Relaxed crystal structures

Ca2Cd2TeSe3 (C2), relaxed in HSEsol:
{"group": "C2", "cell": {"a": 14.158, "b": 6.535, "c": 6.448, "beta": 118.61}, "sites": [["Ca", "4c", 0.1331, 0, 0.4005], ["Cd", "4c", 0.1287, 0.4741, 0.8711], ["Te", "2a", 0, 0.7083, 0], ["Se", "2b", 0, 0.2536, 0.5], ["Se", "4c", 0.25, 0.225, 0.2237]]}

Mg2Hg2TeSe3 (C2), relaxed in HSEsol:
{"group": "C2", "cell": {"a": 13.718, "b": 6.096, "c": 6.088, "beta": 116.33}, "sites": [["Mg", "4c", 0.1335, 0, 0.4026], ["Hg", "4c", 0.1253, 0.475, 0.8731], ["Te", "2a", 0, 0.7524, 0], ["Se", "2b", 0, 0.2234, 0.5], ["Se", "4c", 0.2504, 0.2315, 0.2575]]}

Mg2Zn2TeSe3 (C2), relaxed in HSEsol:
{"group": "C2", "cell": {"a": 13.145, "b": 5.92, "c": 5.907, "beta": 117.25}, "sites": [["Mg", "4c", 0.1317, 0, 0.3962], ["Zn", "4c", 0.1288, 0.4743, 0.8683], ["Te", "2a", 0, 0.7196, 0], ["Se", "2b", 0, 0.2493, 0.5], ["Se", "4c", 0.25, 0.2323, 0.2317]]}

Mg2Cd2TeS3 (C2), relaxed in HSEsol:
{"group": "C2", "cell": {"a": 13.116, "b": 5.907, "c": 5.906, "beta": 116.47}, "sites": [["Mg", "4c", 0.1357, 0, 0.4095], ["Cd", "4c", 0.1305, 0.4606, 0.8653], ["Te", "2a", 0, 0.7429, 0], ["S", "2b", 0, 0.2165, 0.5], ["S", "4c", 0.2501, 0.2283, 0.2593]]}

MgCdS2 (I-42d), relaxed in HSEsol:
{"group": "I-42d", "cell": {"a": 5.716, "c": 11.469}, "sites": [["Cd", "4a", 0, 0, 0], ["Mg", "4b", 0, 0, 0.5], ["S", "8d", 0.2623, 0.25, 0.125]]}

MgHgS2 (I-42d), relaxed in HSEsol:
{"group": "I-42d", "cell": {"a": 5.713, "c": 11.555}, "sites": [["Hg", "4a", 0, 0, 0], ["Mg", "4b", 0, 0, 0.5], ["S", "8d", 0.2649, 0.25, 0.125]]}
